Relaxed structures from a DFT study of interstitial Cu at the Σ19 (331)[1-10] symmetric tilt grain boundary in diamond-cubic Si

They can include metastable forms and reference structures, such as a clean host or a free molecule. Learned potentials proposed many of the starting structures, and made any amorphous part.

A periodic cell (CuSi156, charge +1), relaxed in r2SCAN:
157
Lattice="5.7745 8.3901 0 -5.7745 8.3901 0 0 0 32.5489" pbc="T T T"
Si -3.841 8.686 1.103
Si 0.009 8.686 1.101
Si 3.859 8.686 1.103
Si -1.916 7.414 1.563
Si 1.933 7.414 1.563
Si 0.009 15.804 1.562
Si 0.009 3.457 2.114
Si -1.916 11.847 2.112
Si 1.934 11.847 2.112
Si -3.841 10.549 2.509
Si 0.009 10.55 2.507
Si 3.858 10.55 2.509
Si -1.916 6.482 3.659
Si 1.933 6.482 3.659
Si 0.009 14.872 3.658
Si 0.009 5.147 3.813
Si -1.917 13.537 3.809
Si 1.934 13.537 3.809
Si -3.841 9.64 4.721
Si 0.009 9.64 4.718
Si 3.858 9.64 4.721
Si -1.916 8.322 5.092
Si 1.933 8.323 5.092
Si 0.009 16.712 5.09
Si 0.009 4.277 6.01
Si -1.917 12.666 6.005
Si 1.934 12.666 6.005
Si -1.916 2.966 6.345
Si 1.934 2.966 6.345
Si 0.009 11.357 6.338
Si -1.915 7.423 7.253
Si 1.933 7.423 7.253
Si 0.009 15.813 7.25
Si -3.841 6.091 7.532
Si 0.009 6.09 7.539
Si 3.858 6.091 7.532
Si -3.841 10.482 8.543
Si 0.009 10.481 8.534
Si 3.858 10.482 8.543
Si 0.009 0.76 8.825
Si -1.915 9.151 8.828
Si 1.933 9.151 8.828
Si 0.009 5.216 9.738
Si -1.917 13.606 9.729
Si 1.935 13.606 9.729
Si -1.916 3.905 10.072
Si 1.934 3.905 10.072
Si 0.009 12.296 10.056
Si -1.913 8.252 10.989
Si 1.931 8.252 10.989
Si 0.009 16.643 10.985
Si -3.839 6.935 11.347
Si 3.857 6.935 11.347
Si 0.009 6.93 11.364
Si 0.009 11.412 12.246
Si -1.916 3.036 12.271
Si 1.934 3.036 12.271
Si 0.009 1.701 12.42
Si -1.919 10.087 12.431
Si 1.937 10.087 12.431
Si -3.827 6.031 13.559
Si 0.009 6.019 13.579
Si 3.845 6.031 13.559
Si 0.009 13.135 13.896
Si -1.915 4.72 13.975
Si 1.934 4.72 13.975
Si 0.009 0.778 14.518
Si -1.91 9.155 14.532
Si 1.928 9.155 14.532
Si -3.846 7.887 14.974
Si 0.009 7.879 14.995
Si 3.864 7.887 14.974
Si 0.009 12.203 16.113
Si 0.009 2.393 16.18
Si -1.907 3.746 16.19
Si 1.926 3.746 16.19
Si -1.925 10.796 16.171
Si 1.944 10.796 16.171
Si -3.881 7.849 17.347
Si 3.898 7.849 17.347
Si 0.009 7.868 17.373
Si 0.009 0.775 17.839
Si -1.968 9.12 17.844
Si 1.985 9.12 17.844
Cu 0.009 10.562 17.867
Si -1.909 4.721 18.394
Si 1.927 4.721 18.394
Si 0.009 13.132 18.373
Si -3.829 6.016 18.799
Si 0.009 6.024 18.813
Si 3.847 6.016 18.799
Si 0.009 1.69 19.942
Si -1.933 10.072 19.952
Si 1.951 10.072 19.952
Si -1.908 3.039 20.099
Si 1.927 3.039 20.099
Si 0.009 11.423 20.151
Si -3.845 6.928 21.011
Si 0.009 6.923 21.022
Si 3.862 6.928 21.011
Si -1.916 8.237 21.393
Si 1.933 8.237 21.393
Si 0.009 16.639 21.385
Si -1.914 3.897 22.302
Si 1.932 3.897 22.302
Si 0.009 12.309 22.343
Si 0.009 5.209 22.645
Si -1.927 13.609 22.641
Si 1.944 13.609 22.641
Si 0.009 0.754 23.547
Si -1.92 9.144 23.549
Si 1.938 9.144 23.549
Si -3.842 10.478 23.834
Si 0.009 10.469 23.838
Si 3.86 10.478 23.834
Si -3.841 6.088 24.843
Si 0.009 6.085 24.842
Si 3.858 6.088 24.843
Si -1.915 7.419 25.126
Si 1.933 7.419 25.126
Si 0.009 15.811 25.124
Si -1.915 2.962 26.032
Si 1.933 2.962 26.032
Si 0.009 11.354 26.034
Si 0.009 4.273 26.37
Si -1.917 12.663 26.368
Si 1.935 12.663 26.368
Si -1.917 8.319 27.286
Si 1.934 8.319 27.286
Si 0.009 16.71 27.285
Si -3.841 9.638 27.656
Si 0.009 9.637 27.656
Si 3.859 9.638 27.656
Si 0.009 5.144 28.566
Si -1.916 13.534 28.565
Si 1.933 13.535 28.565
Si -1.916 6.479 28.718
Si 1.933 6.479 28.718
Si 0.009 14.869 28.718
Si -3.841 10.548 29.868
Si 0.009 10.549 29.868
Si 3.858 10.548 29.868
Si 0.009 3.455 30.265
Si -1.916 11.845 30.264
Si 1.934 11.845 30.264
Si -1.916 7.413 30.813
Si 1.934 7.413 30.813
Si 0.009 15.804 30.813
Si -3.841 8.685 31.274
Si 0.009 8.684 31.273
Si 3.859 8.685 31.274
Si 0.009 4.452 32.464
Si -1.916 5.786 32.463
Si 1.933 5.786 32.463
Si -1.916 12.843 32.462
Si 1.933 12.843 32.462
Si 0.009 14.176 32.462

A periodic cell (CuSi156, charge +1), relaxed in r2SCAN:
157
Lattice="5.7745 8.3901 0 -5.7745 8.3901 0 0 0 32.5489" pbc="T T T"
Si 0.024 4.554 0
Si -1.901 5.887 -0.001
Si 1.949 5.887 -0.001
Si -1.901 12.944 0
Si 1.949 12.944 -0.001
Si 0.024 14.277 -0.001
Si -3.826 8.786 1.188
Si 0.024 8.787 1.188
Si 3.874 8.786 1.188
Si -1.901 7.515 1.649
Si 1.949 7.515 1.649
Si 0.024 15.905 1.649
Si 0.024 3.557 2.198
Si -1.901 11.947 2.198
Si 1.949 11.947 2.198
Si 0.024 10.65 2.595
Si 3.873 10.65 2.595
Si -3.826 10.65 2.594
Si -1.901 6.581 3.744
Si 1.949 6.581 3.744
Si 0.024 14.971 3.744
Si 0.024 5.247 3.895
Si -1.901 13.637 3.897
Si 1.949 13.636 3.897
Si -3.826 9.74 4.806
Si 0.024 9.739 4.807
Si 3.873 9.738 4.807
Si -5.75 8.421 5.177
Si -1.901 8.422 5.177
Si 1.948 8.421 5.178
Si 0.024 4.375 6.09
Si -1.901 12.765 6.093
Si 1.949 12.765 6.093
Si -1.901 3.065 6.429
Si 1.948 3.066 6.428
Si 0.024 11.456 6.43
Si -1.902 7.522 7.337
Si 1.949 7.52 7.338
Si 0.024 15.91 7.337
Si -3.825 6.188 7.622
Si 0.022 6.188 7.618
Si 3.874 6.188 7.622
Si -3.827 10.581 8.626
Si 0.024 10.581 8.628
Si 3.875 10.577 8.626
Si 0.025 0.855 8.913
Si 1.949 9.249 8.911
Si -1.903 9.25 8.91
Si 0.022 5.309 9.814
Si -1.9 13.703 9.82
Si 1.948 13.702 9.82
Si -1.904 3.999 10.157
Si 1.949 4.004 10.155
Si 0.024 12.392 10.159
Si 1.954 8.35 11.07
Si -1.907 8.355 11.071
Si 0.025 16.734 11.072
Si -3.824 7.027 11.443
Si 0.022 7.042 11.416
Si 3.874 7.028 11.444
Si -1.898 3.109 12.351
Si 1.946 3.137 12.353
Si 0.024 11.526 12.36
Si 0.032 1.787 12.513
Si -1.902 10.193 12.509
Si 1.938 10.175 12.523
Si 0.035 6.125 13.627
Si -3.829 6.126 13.661
Si 3.876 6.123 13.657
Si -1.895 4.83 14.027
Si 1.954 4.823 14.058
Si 0.024 13.213 14.061
Si 0.024 0.862 14.611
Si -1.932 9.279 14.612
Si 1.972 9.256 14.631
Si -0.004 8.009 15.047
Si -3.829 7.977 15.083
Si 3.884 7.97 15.086
Si 0.049 2.478 16.272
Si -1.873 3.815 16.264
Si 1.945 3.849 16.273
Cu -0.777 6.035 16.336
Si -1.902 10.896 16.273
Si 1.926 10.904 16.272
Si 0.012 12.247 16.273
Si -3.826 7.98 17.463
Si 0.006 8.03 17.518
Si 3.889 7.971 17.461
Si 0.027 0.865 17.935
Si -1.932 9.285 17.939
Si 1.984 9.266 17.919
Si -1.894 4.837 18.513
Si 1.957 4.825 18.489
Si 0.025 13.215 18.485
Si -3.829 6.13 18.885
Si 0.041 6.131 18.924
Si 3.878 6.126 18.891
Si 0.036 1.79 20.033
Si -1.901 10.199 20.042
Si 1.943 10.184 20.026
Si -1.891 3.115 20.192
Si 1.947 3.142 20.196
Si 0.026 11.531 20.188
Si -3.824 7.03 21.104
Si 0.022 7.048 21.135
Si 3.875 7.03 21.103
Si -1.908 8.36 21.477
Si 1.957 8.355 21.476
Si 0.026 16.738 21.475
Si -1.901 4.005 22.387
Si 1.95 4.009 22.394
Si 0.026 12.396 22.388
Si 0.024 5.314 22.735
Si -1.899 13.707 22.728
Si 1.95 13.706 22.727
Si 0.026 0.859 23.634
Si -1.902 9.254 23.639
Si 1.95 9.253 23.637
Si -3.827 10.585 23.922
Si 0.024 10.584 23.919
Si 3.876 10.581 23.918
Si -3.824 6.191 24.926
Si 0.023 6.192 24.931
Si 3.875 6.191 24.926
Si -1.901 7.525 25.212
Si 1.95 7.524 25.209
Si 0.025 15.913 25.21
Si -1.9 3.068 26.117
Si 1.949 3.068 26.12
Si 0.024 11.458 26.118
Si 0.024 4.378 26.457
Si -1.9 12.768 26.455
Si 1.949 12.767 26.454
Si -5.75 8.423 27.37
Si -1.901 8.424 27.372
Si 1.949 8.423 27.37
Si -3.826 9.742 27.742
Si 0.024 9.742 27.741
Si 3.874 9.741 27.74
Si 0.024 5.249 28.653
Si -1.901 13.638 28.651
Si 1.949 13.638 28.651
Si -1.901 6.583 28.804
Si 1.949 6.583 28.804
Si 0.024 14.973 28.804
Si -3.826 10.651 29.954
Si 0.024 10.651 29.953
Si 3.874 10.651 29.953
Si 0.024 3.558 30.35
Si -1.901 11.948 30.349
Si 1.949 11.948 30.349
Si -1.901 7.516 30.899
Si 1.949 7.516 30.899
Si 0.024 15.906 30.899
Si -3.826 8.787 31.36
Si 0.024 8.787 31.36
Si 3.874 8.787 31.359

A periodic cell (CuSi156, charge +1), relaxed in r2SCAN:
157
Lattice="5.7745 8.3901 0 -5.7745 8.3901 0 0 0 32.5489" pbc="T T T"
Si -3.886 8.806 1.178
Si -0.036 8.806 1.178
Si 3.813 8.805 1.178
Si -1.961 7.533 1.638
Si 1.888 7.534 1.638
Si -0.036 15.924 1.638
Si -0.036 3.576 2.189
Si -1.961 11.966 2.189
Si 1.888 11.966 2.189
Si -3.886 10.669 2.585
Si -0.037 10.669 2.585
Si 3.813 10.669 2.585
Si -1.961 6.601 3.734
Si 1.888 6.601 3.734
Si -0.036 14.991 3.734
Si -0.036 5.266 3.888
Si -1.961 13.656 3.888
Si 1.888 13.656 3.888
Si -3.886 9.759 4.797
Si -0.036 9.759 4.797
Si 3.814 9.759 4.797
Si -0.036 0.051 5.168
Si -1.961 8.44 5.168
Si 1.888 8.441 5.168
Si -0.036 4.394 6.085
Si -1.961 12.784 6.085
Si 1.889 12.784 6.085
Si -1.961 3.084 6.421
Si 1.889 3.084 6.421
Si -0.036 11.474 6.421
Si -1.961 7.54 7.328
Si 1.888 7.541 7.328
Si -0.035 15.931 7.328
Si -3.885 6.208 7.612
Si -0.036 6.208 7.613
Si 3.814 6.21 7.612
Si -3.885 10.598 8.619
Si -0.036 10.598 8.619
Si 3.814 10.598 8.619
Si -0.036 0.876 8.905
Si -1.961 9.266 8.904
Si 1.889 9.266 8.905
Si -0.035 5.332 9.811
Si -1.96 13.724 9.809
Si 1.889 13.722 9.811
Si -1.96 4.022 10.147
Si 1.89 4.023 10.146
Si -0.036 12.413 10.146
Si -1.96 8.365 11.064
Si 1.888 8.366 11.066
Si 5.74 8.366 11.066
Si -3.885 7.047 11.434
Si -0.036 7.047 11.434
Si 3.814 7.049 11.435
Si -1.96 3.151 12.345
Si 1.893 3.152 12.342
Si -0.039 11.542 12.342
Si -0.032 1.819 12.496
Si -1.96 10.202 12.501
Si 1.886 10.209 12.496
Si -3.886 6.137 13.647
Si -0.034 6.137 13.647
Si 3.814 6.131 13.649
Si -1.96 4.841 14.041
Si 1.887 4.837 14.045
Si -0.032 13.227 14.045
Si -0.021 0.892 14.595
Si -1.96 9.271 14.598
Si 1.875 9.282 14.595
Si 3.814 8.029 15.012
Si -3.882 7.995 15.062
Si -0.038 7.995 15.063
Si -1.96 3.848 16.244
Si 1.89 3.838 16.245
Si -0.035 12.228 16.245
Si -0.042 2.511 16.251
Si -1.96 10.894 16.251
Si 1.897 10.901 16.251
Si -3.872 7.979 17.44
Si -0.048 7.979 17.441
Si 3.815 7.962 17.394
Si -0.009 0.883 17.903
Si -1.96 9.272 17.904
Si 1.864 9.273 17.903
Si -1.96 4.825 18.446
Si 1.883 4.839 18.439
Si -0.028 13.23 18.439
Si 3.814 6.118 18.842
Si -3.879 6.128 18.859
Si -0.041 6.128 18.86
Cu 3.815 8.995 19.61
Si 0.043 1.853 20.022
Si -1.96 10.19 20.005
Si 1.812 10.243 20.022
Si -1.96 3.161 20.173
Si 1.942 3.199 20.173
Si -0.087 11.59 20.173
Si -3.876 7.035 21.068
Si -0.045 7.035 21.069
Si 3.814 7.011 21.082
Si -1.96 8.366 21.457
Si 1.868 8.372 21.456
Si 5.76 8.372 21.456
Si -1.96 4.015 22.379
Si 1.888 4.03 22.382
Si -0.033 12.419 22.382
Si -0.039 5.338 22.711
Si -1.96 13.718 22.747
Si 1.893 13.728 22.711
Si -0.039 0.881 23.62
Si -1.961 9.263 23.617
Si 1.892 9.271 23.62
Si -3.882 10.599 23.904
Si -0.039 10.599 23.905
Si 3.814 10.601 23.911
Si -3.882 6.209 24.911
Si -0.039 6.209 24.911
Si 3.814 6.222 24.931
Si -1.961 7.544 25.199
Si 1.883 7.546 25.199
Si -0.03 15.936 25.198
Si -1.961 3.087 26.109
Si 1.888 3.085 26.104
Si -0.035 11.475 26.104
Si -0.036 4.397 26.441
Si -1.961 12.784 26.444
Si 1.888 12.787 26.441
Si -0.034 0.055 27.359
Si -1.961 8.443 27.359
Si 1.887 8.445 27.359
Si -3.884 9.762 27.731
Si -0.038 9.762 27.731
Si 3.813 9.76 27.731
Si -0.037 5.267 28.639
Si -1.961 13.657 28.64
Si 1.888 13.657 28.639
Si -1.961 6.602 28.792
Si 1.888 6.603 28.791
Si -0.036 14.993 28.791
Si -3.886 10.671 29.943
Si -0.037 10.671 29.943
Si 3.813 10.67 29.943
Si -0.037 3.578 30.339
Si -1.961 11.968 30.34
Si 1.888 11.968 30.339
Si -1.961 7.535 30.888
Si 1.888 7.535 30.887
Si -0.036 15.926 30.887
Si -3.886 8.806 31.349
Si -0.036 8.806 31.349
Si 3.813 8.806 31.349
Si -0.037 4.573 32.538
Si -1.962 5.907 32.536
Si 1.888 5.907 32.536
Si -1.962 12.964 32.539
Si 1.888 12.963 32.538
Si -0.036 14.297 32.536

A periodic cell (CuSi156, charge +1), relaxed in r2SCAN:
157
Lattice="5.7745 8.3901 0 -5.7745 8.3901 0 0 0 32.5489" pbc="T T T"
Si 0.004 4.584 0
Si -1.921 5.917 0.001
Si 1.928 5.917 0.001
Si -1.922 12.974 0
Si 1.928 12.974 0
Si 0.003 14.307 0.001
Si -3.846 8.817 1.19
Si 0.003 8.817 1.189
Si 3.853 8.817 1.189
Si -1.921 7.545 1.65
Si 1.929 7.546 1.649
Si 0.003 15.936 1.65
Si 0.004 3.588 2.199
Si -1.922 11.978 2.2
Si 1.928 11.978 2.2
Si -3.846 10.681 2.596
Si 0.003 10.681 2.596
Si 3.853 10.681 2.595
Si -1.922 6.613 3.745
Si 1.928 6.614 3.745
Si 0.003 15.003 3.745
Si 0.004 5.279 3.896
Si -1.922 13.668 3.898
Si 1.928 13.669 3.898
Si -3.846 9.771 4.809
Si 0.003 9.772 4.808
Si 3.854 9.772 4.807
Si 0.003 0.064 5.178
Si -1.921 8.454 5.179
Si 1.929 8.455 5.177
Si 0.004 4.409 6.091
Si -1.922 12.798 6.095
Si 1.928 12.799 6.094
Si -1.921 3.099 6.429
Si 1.928 3.099 6.432
Si 0.003 11.489 6.431
Si -1.922 7.555 7.34
Si 1.93 7.556 7.337
Si 0.003 15.945 7.338
Si -3.847 6.222 7.623
Si 0.005 6.224 7.617
Si 3.852 6.222 7.623
Si -3.848 10.613 8.631
Si 0.004 10.616 8.63
Si 3.856 10.617 8.627
Si 0.002 0.89 8.914
Si -1.921 9.284 8.912
Si 1.931 9.286 8.91
Si 0.005 5.346 9.814
Si -1.921 13.738 9.822
Si 1.927 13.739 9.821
Si -1.921 4.041 10.155
Si 1.93 4.037 10.162
Si 0.003 12.428 10.16
Si -1.928 8.387 11.073
Si 1.938 8.393 11.072
Si 0.003 16.77 11.074
Si -3.847 7.063 11.445
Si 0.007 7.081 11.413
Si 3.853 7.062 11.445
Si 1.921 3.148 12.358
Si -1.917 3.175 12.352
Si 0.003 11.564 12.361
Si -0.006 1.822 12.517
Si -1.913 10.216 12.522
Si 1.931 10.233 12.507
Si -0.012 6.164 13.623
Si -3.848 6.158 13.658
Si 3.859 6.163 13.664
Si 1.925 4.871 14.037
Si -1.927 4.857 14.06
Si 0.005 13.247 14.064
Si 0.001 0.897 14.615
Si -1.958 9.3 14.63
Si 1.961 9.319 14.609
Si 0.021 8.066 15.028
Si -3.861 8.003 15.088
Si 3.854 8.012 15.086
Cu 0.807 6.067 16.193
Si -0.018 2.51 16.277
Si 1.903 3.848 16.288
Si -1.915 3.881 16.276
Si -1.896 10.937 16.277
Si 1.932 10.929 16.276
Si 0.018 12.279 16.276
Si -3.854 8.002 17.463
Si 0.036 8.039 17.498
Si 3.86 8.009 17.466
Si 0.007 0.894 17.938
Si -1.94 9.287 17.916
Si 1.962 9.31 17.936
Si -1.924 4.855 18.492
Si 1.926 4.861 18.523
Si 0.006 13.245 18.488
Si -3.847 6.155 18.892
Si -0.005 6.156 18.921
Si 3.859 6.158 18.887
Si -0.001 1.818 20.036
Si -1.907 10.206 20.025
Si 1.932 10.224 20.04
Si 1.929 3.14 20.198
Si -1.916 3.168 20.196
Si 0.006 11.557 20.189
Si -3.846 7.059 21.105
Si 0.007 7.072 21.132
Si 3.853 7.058 21.106
Si -1.925 8.38 21.479
Si 1.936 8.386 21.477
Si 0.004 16.765 21.477
Si -1.92 4.035 22.394
Si 1.934 4.029 22.392
Si 0.005 12.422 22.389
Si 0.008 5.339 22.734
Si -1.919 13.733 22.728
Si 1.929 13.734 22.729
Si 0.003 0.886 23.636
Si -1.92 9.28 23.638
Si 1.931 9.281 23.639
Si -3.846 10.608 23.923
Si 0.005 10.611 23.92
Si 3.856 10.611 23.923
Si -3.846 6.218 24.927
Si 0.007 6.218 24.931
Si 3.854 6.218 24.927
Si -1.92 7.55 25.21
Si 1.93 7.552 25.212
Si 0.004 15.941 25.212
Si -1.92 3.096 26.12
Si 1.929 3.095 26.12
Si 0.004 11.486 26.119
Si 0.004 4.405 26.458
Si -1.921 12.795 26.455
Si 1.929 12.795 26.456
Si 0.004 0.061 27.372
Si -1.92 8.45 27.371
Si 1.93 8.451 27.372
Si -3.845 9.768 27.742
Si 0.004 9.769 27.742
Si 3.854 9.77 27.743
Si 0.004 5.277 28.654
Si -1.921 13.667 28.652
Si 1.929 13.667 28.652
Si -1.921 6.611 28.805
Si 1.929 6.611 28.805
Si 0.004 15.001 28.805
Si -3.846 10.679 29.954
Si 0.004 10.68 29.954
Si 3.853 10.68 29.955
Si 0.004 3.587 30.351
Si -1.921 11.977 30.35
Si 1.928 11.977 30.35
Si -1.921 7.545 30.9
Si 1.929 7.545 30.9
Si 0.004 15.935 30.9
Si -3.846 8.816 31.361
Si 0.004 8.816 31.36
Si 3.854 8.816 31.361

A periodic cell (CuSi156, charge +1), relaxed in r2SCAN:
157
Lattice="5.7745 8.3901 0 -5.7745 8.3901 0 0 0 32.5489" pbc="T T T"
Si -0.01 4.562 0.009
Si -1.935 5.895 0.014
Si 1.915 5.895 0.012
Si -1.935 12.952 0.009
Si 1.915 12.952 0.01
Si -0.01 14.285 0.014
Si -3.86 8.793 1.202
Si -0.01 8.794 1.2
Si 3.84 8.794 1.2
Si -1.934 7.523 1.662
Si 1.915 7.523 1.66
Si -0.01 15.913 1.662
Si -0.01 3.566 2.208
Si -1.934 11.955 2.208
Si 1.915 11.956 2.209
Si -3.859 10.659 2.605
Si -0.01 10.659 2.604
Si 3.841 10.659 2.604
Si -1.935 6.589 3.757
Si 1.915 6.589 3.754
Si -0.01 14.978 3.757
Si -0.009 5.254 3.908
Si -1.935 13.643 3.908
Si 1.915 13.644 3.91
Si -3.859 9.746 4.817
Si -0.01 9.75 4.816
Si 3.842 9.75 4.816
Si -0.01 0.04 5.188
Si -1.933 8.43 5.188
Si 1.916 8.432 5.182
Si -0.011 4.382 6.104
Si -1.932 12.772 6.104
Si 1.916 12.774 6.106
Si -1.935 3.072 6.443
Si 1.915 3.074 6.44
Si -0.008 11.462 6.443
Si -1.936 7.528 7.347
Si 1.916 7.536 7.341
Si -0.006 15.918 7.346
Si -3.858 6.194 7.638
Si -0.006 6.203 7.622
Si 3.838 6.203 7.622
Si -3.859 10.554 8.627
Si -0.008 10.595 8.644
Si 3.84 10.595 8.644
Si -0.021 0.856 8.93
Si -1.921 9.247 8.93
Si 1.916 9.258 8.918
Si -0.02 5.328 9.819
Si -1.92 13.717 9.819
Si 1.917 13.716 9.836
Si 1.917 3.992 10.14
Si -1.938 4.008 10.185
Si -0.002 12.398 10.185
Si -5.748 8.381 11.102
Si -1.971 8.382 11.102
Si 1.915 8.378 11.086
Si -3.859 7.019 11.484
Si -0.041 7.063 11.458
Si 3.872 7.062 11.458
Cu 1.917 5.655 11.962
Si -1.94 3.146 12.382
Si 1.917 3.134 12.414
Si -0.001 11.536 12.382
Si 1.916 10.193 12.549
Si -0.022 1.814 12.556
Si -1.92 10.204 12.555
Si -3.858 6.127 13.701
Si -0.012 6.124 13.717
Si 3.845 6.123 13.718
Si -1.939 4.815 14.094
Si -0.003 13.204 14.095
Si 1.916 4.792 14.203
Si -0.004 0.869 14.647
Si -1.937 9.259 14.647
Si 1.917 9.27 14.646
Si -3.858 7.984 15.115
Si -0.003 7.998 15.11
Si 3.836 7.998 15.11
Si -0.023 2.484 16.308
Si -1.933 3.837 16.306
Si -1.919 10.874 16.308
Si 1.916 10.892 16.3
Si -0.009 12.228 16.306
Si 1.916 3.787 16.383
Si -3.859 7.984 17.493
Si -0.004 7.982 17.492
Si 3.836 7.982 17.492
Si -0.013 0.86 17.96
Si -1.93 9.25 17.96
Si 1.916 9.263 17.951
Si -1.934 4.827 18.509
Si 1.916 4.829 18.546
Si -0.008 13.217 18.509
Si -3.858 6.124 18.904
Si -0.012 6.126 18.909
Si 3.845 6.125 18.909
Si -0.011 1.798 20.054
Si -1.93 10.188 20.054
Si 1.916 10.191 20.051
Si -1.934 3.136 20.207
Si 1.916 3.126 20.223
Si -0.008 11.527 20.207
Si -3.858 7.034 21.118
Si -0.01 7.036 21.121
Si 3.841 7.036 21.121
Si -1.934 8.352 21.492
Si 1.916 8.354 21.487
Si -0.008 16.742 21.492
Si -1.934 4.009 22.404
Si 1.916 4.007 22.414
Si -0.008 12.399 22.404
Si -0.009 5.318 22.742
Si -1.933 13.708 22.743
Si 1.916 13.709 22.741
Si 1.916 9.254 23.648
Si -0.009 0.863 23.651
Si -1.934 9.254 23.651
Si -3.859 10.584 23.94
Si -0.009 10.586 23.933
Si 3.841 10.586 23.933
Si -3.859 6.195 24.939
Si -0.009 6.195 24.94
Si 3.84 6.195 24.94
Si -1.934 7.527 25.225
Si 1.916 7.528 25.223
Si -0.009 15.917 25.225
Si -1.934 3.072 26.13
Si 1.915 3.072 26.135
Si -0.009 11.462 26.13
Si -0.01 4.382 26.468
Si -1.934 12.772 26.468
Si 1.915 12.772 26.467
Si -0.009 0.038 27.384
Si -1.934 8.429 27.384
Si 1.916 8.429 27.382
Si -3.859 9.746 27.756
Si -0.009 9.747 27.753
Si 3.84 9.746 27.753
Si -0.01 5.254 28.663
Si -1.934 13.644 28.663
Si 1.915 13.644 28.663
Si -1.935 6.589 28.817
Si 1.915 6.589 28.816
Si -0.01 14.979 28.817
Si -3.86 10.657 29.967
Si -0.01 10.657 29.965
Si 3.84 10.657 29.965
Si -0.01 3.564 30.36
Si -1.935 11.954 30.361
Si 1.915 11.954 30.361
Si -1.934 7.522 30.913
Si 1.915 7.522 30.911
Si -0.009 15.912 30.912
Si -3.859 8.794 31.373
Si -0.01 8.794 31.372
Si 3.84 8.794 31.372

A periodic cell (CuSi156, charge +1), relaxed in r2SCAN:
157
Lattice="5.7745 8.3901 0 -5.7745 8.3901 0 0 0 32.5489" pbc="T T T"
Si -3.843 8.788 1.181
Si 0.006 8.788 1.181
Si 3.856 8.787 1.18
Si -1.919 7.515 1.64
Si 1.931 7.516 1.641
Si 0.006 15.906 1.641
Si 0.006 3.558 2.189
Si -1.919 11.948 2.191
Si 1.931 11.948 2.189
Si -3.844 10.651 2.587
Si 0.006 10.651 2.587
Si 3.856 10.651 2.585
Si -1.919 6.582 3.735
Si 1.931 6.582 3.736
Si 0.006 14.972 3.736
Si 0.006 5.247 3.887
Si -1.919 13.637 3.891
Si 1.93 13.637 3.887
Si -3.844 9.74 4.799
Si 0.006 9.74 4.799
Si 3.856 9.739 4.796
Si 0.006 0.032 5.17
Si -1.919 8.422 5.168
Si 1.931 8.422 5.17
Si 0.007 4.375 6.083
Si -1.919 12.766 6.088
Si 1.931 12.765 6.083
Si -1.918 3.066 6.417
Si 1.931 3.065 6.423
Si 0.006 11.456 6.423
Si -1.918 7.522 7.327
Si 1.932 7.522 7.331
Si 0.006 15.912 7.331
Si -3.843 6.19 7.61
Si 0.007 6.19 7.61
Si 3.856 6.189 7.618
Si -3.843 10.581 8.621
Si 0.007 10.581 8.621
Si 3.857 10.579 8.612
Si 0.007 0.859 8.905
Si -1.918 9.248 8.903
Si 1.933 9.249 8.905
Si 0.009 5.314 9.807
Si -1.917 13.704 9.817
Si 1.931 13.704 9.807
Si -1.917 4.005 10.134
Si 1.931 4.004 10.15
Si 0.008 12.394 10.15
Si -1.917 8.351 11.063
Si 1.935 8.351 11.067
Si 0.005 16.741 11.067
Si -3.843 7.034 11.425
Si 0.01 7.034 11.425
Si 3.858 7.03 11.442
Si -1.916 3.122 12.324
Si 1.933 3.135 12.349
Si 0.009 11.525 12.349
Si 0.012 1.796 12.509
Si -1.916 10.191 12.498
Si 1.93 10.186 12.509
Si -3.854 6.131 13.637
Si 0.023 6.131 13.637
Si 3.858 6.119 13.658
Si -1.916 4.844 13.974
Si 1.934 4.82 14.052
Si 0.008 13.21 14.052
Si 0.002 0.865 14.609
Si -1.916 9.268 14.596
Si 1.941 9.255 14.609
Si -3.836 7.988 15.051
Si 0.004 7.988 15.051
Si 3.858 7.978 15.074
Si 0.02 2.507 16.247
Si -1.915 3.912 16.193
Si 1.924 10.897 16.247
Si 1.943 3.848 16.267
Si -1.915 10.885 16.257
Si 0.001 12.238 16.267
Si -3.8 7.951 17.423
Si -0.032 7.951 17.423
Si 3.859 7.974 17.451
Si 0.064 0.834 17.92
Si 1.879 9.225 17.92
Si -1.916 9.269 17.916
Cu 3.859 10.656 17.948
Si -1.915 4.846 18.45
Si 1.942 4.826 18.47
Si 0.002 13.216 18.47
Si -3.851 6.119 18.877
Si 0.021 6.12 18.877
Si 3.859 6.129 18.89
Si 0.028 1.788 20.028
Si -1.915 10.185 20.02
Si 1.916 10.178 20.028
Si -1.915 3.139 20.227
Si 1.943 3.146 20.177
Si 0.001 11.536 20.177
Si -3.837 7.034 21.088
Si 0.006 7.034 21.088
Si 3.859 7.03 21.099
Si 1.935 8.344 21.47
Si -1.916 8.354 21.463
Si 0.008 16.734 21.47
Si -1.916 4.025 22.42
Si 1.937 4.004 22.38
Si 0.006 12.394 22.38
Si 0.02 5.325 22.718
Si -1.916 13.707 22.724
Si 1.923 13.715 22.718
Si 0.013 0.861 23.626
Si -1.916 9.251 23.624
Si 1.93 9.252 23.626
Si -3.839 10.585 23.912
Si 0.007 10.585 23.912
Si 3.858 10.576 23.917
Si -3.841 6.195 24.92
Si 0.008 6.195 24.92
Si 3.858 6.193 24.92
Si -1.917 7.528 25.202
Si 1.934 7.527 25.203
Si 0.007 15.917 25.203
Si -1.917 3.071 26.113
Si 1.933 3.07 26.11
Si 0.007 11.46 26.11
Si 0.009 4.38 26.446
Si -1.917 12.77 26.448
Si 1.931 12.77 26.446
Si 0.008 0.036 27.363
Si -1.917 8.426 27.362
Si 1.932 8.426 27.363
Si -3.842 9.744 27.734
Si 0.007 9.744 27.734
Si 3.857 9.743 27.734
Si 0.007 5.251 28.643
Si -1.918 13.641 28.644
Si 1.932 13.641 28.643
Si -1.918 6.586 28.795
Si 1.932 6.585 28.796
Si 0.007 14.976 28.796
Si -3.843 10.653 29.946
Si 0.006 10.653 29.946
Si 3.856 10.653 29.946
Si 0.007 3.561 30.341
Si -1.918 11.951 30.342
Si 1.931 11.951 30.341
Si -1.918 7.518 30.89
Si 1.931 7.518 30.891
Si 0.007 15.909 30.891
Si -3.843 8.789 31.352
Si 0.006 8.789 31.352
Si 3.856 8.789 31.352
Si 0.006 4.556 32.54
Si -1.919 5.889 32.538
Si 1.931 5.889 32.538
Si -1.919 12.946 32.542
Si 1.931 12.946 32.54
Si 0.006 14.279 32.538
